Relaxed structures from a DFT study of the gas-phase silylation Rh(acac)(cod) + Si2H6 → Rh(SiH3)(cod) + SiH3OC(CH3)(CHC(CH3)(O)); acac: acetylacetonate, cod: 1,5-cyclooctadiene

They can include metastable forms and fragments. Learned potentials proposed many of the starting structures.

A free molecule (8 C, 15 H, 1 Rh and 1 Si atoms, singlet), relaxed in ωB97X-D3(BJ):
25
pbc="F F F"
Rh -1.211 -0.479 -0.509
C -0.254 -0.241 1.289
H -0.739 -0.775 2.116
C 0.544 -1.032 0.403
H 0.571 -2.107 0.616
C 1.782 -0.502 -0.32
H 2.281 0.249 0.312
H 2.508 -1.322 -0.432
C 1.476 0.076 -1.716
H 2.274 0.779 -2.02
H 1.496 -0.743 -2.452
C 0.119 0.743 -1.823
H -0.366 0.678 -2.807
C -0.425 1.614 -0.903
H -1.324 2.169 -1.199
C 0.288 2.088 0.349
H 0.003 3.132 0.55
H 1.372 2.104 0.164
C -0.038 1.23 1.589
H 0.754 1.351 2.352
H -0.965 1.605 2.052
Si -2.305 -2.305 0.436
H -1.558 -3.072 1.485
H -2.676 -3.317 -0.613
H -3.607 -1.923 1.08

An intermediate (13 C, 25 H, 2 O, 1 Rh and 2 Si atoms, singlet), relaxed in ωB97X-D3(BJ):
43
pbc="F F F"
Rh -0.38 0.29 0.034
C 0.846 0.607 -4.103
H 1.06 -0.106 -4.91
H 1.7 1.288 -3.973
H -0.024 1.223 -4.38
C 0.55 -0.074 -2.788
O 0.398 0.733 -1.812
C 0.476 -1.471 -2.737
H 0.627 -2.009 -3.673
C 0.315 -2.246 -1.564
C 0.379 -3.754 -1.675
H -0.607 -4.165 -1.408
H 0.652 -4.096 -2.682
H 1.105 -4.139 -0.943
O 0.12 -1.798 -0.402
C 1.805 0.063 1.211
H 2.324 -0.459 0.402
C 1.579 1.395 1.071
H 1.955 1.887 0.169
C 0.971 2.294 2.126
H 1.737 2.54 2.883
H 0.714 3.247 1.643
C -0.283 1.735 2.827
H -0.003 1.181 3.736
H -0.889 2.585 3.173
C -1.181 0.828 1.984
H -2.203 1.191 1.859
C -1.014 -0.558 1.88
H -1.913 -1.148 1.669
C 0.106 -1.378 2.483
H 0.149 -2.322 1.924
H -0.169 -1.639 3.522
C 1.502 -0.723 2.468
H 2.257 -1.517 2.577
H 1.628 -0.065 3.34
Si -1.126 2.459 -0.357
H 0.056 3.32 -0.644
H -1.897 3.163 0.711
H -1.986 2.53 -1.572
Si -2.456 -0.117 -0.865
H -2.517 0.109 -2.334
H -3.564 0.671 -0.241
H -2.797 -1.553 -0.629
